Relaxed crystal structures

RePdAl2 (Fm-3m), relaxed in r2SCAN:
{"group": "Fm-3m", "cell": {"a": 6.065}, "sites": [["Pd", "4a", 0, 0, 0], ["Re", "4b", 0.5, 0.5, 0.5], ["Al", "8c", 0.25, 0.25, 0.25]]}

RuPd2Al3 (P-3m1), relaxed in r2SCAN:
{"group": "P-3m1", "cell": {"a": 4.274, "c": 5.233}, "sites": [["Ru", "1a", 0, 0, 0], ["Pd", "2d", "1/3", "2/3", 0.3295], ["Al", "1b", 0, 0, 0.5], ["Al", "2d", "1/3", "2/3", 0.8403]]}

RhPdAl2 (P4/mmm), relaxed in r2SCAN:
{"group": "P4/mmm", "cell": {"a": 2.948, "c": 6.322}, "sites": [["Rh", "1a", 0, 0, 0], ["Pd", "1b", 0, 0, 0.5], ["Al", "2h", 0.5, 0.5, 0.2413]]}

PdPtAl2 (Fm-3m), relaxed in r2SCAN:
{"group": "Fm-3m", "cell": {"a": 6.114}, "sites": [["Pd", "4a", 0, 0, 0], ["Pt", "4b", 0.5, 0.5, 0.5], ["Al", "8c", 0.25, 0.25, 0.25]]}

RuPdAl2 (Fm-3m), relaxed in PBEsol:
{"group": "Fm-3m", "cell": {"a": 5.992}, "sites": [["Pd", "4a", 0, 0, 0], ["Ru", "4b", 0.5, 0.5, 0.5], ["Al", "8c", 0.25, 0.25, 0.25]]}

LaPd2Al2 (I4/mmm), relaxed in r2SCAN:
{"group": "I4/mmm", "cell": {"a": 4.434, "c": 10.177}, "sites": [["La", "2a", 0, 0, 0], ["Pd", "4d", 0, 0.5, 0.25], ["Al", "4e", 0, 0, 0.3655]]}
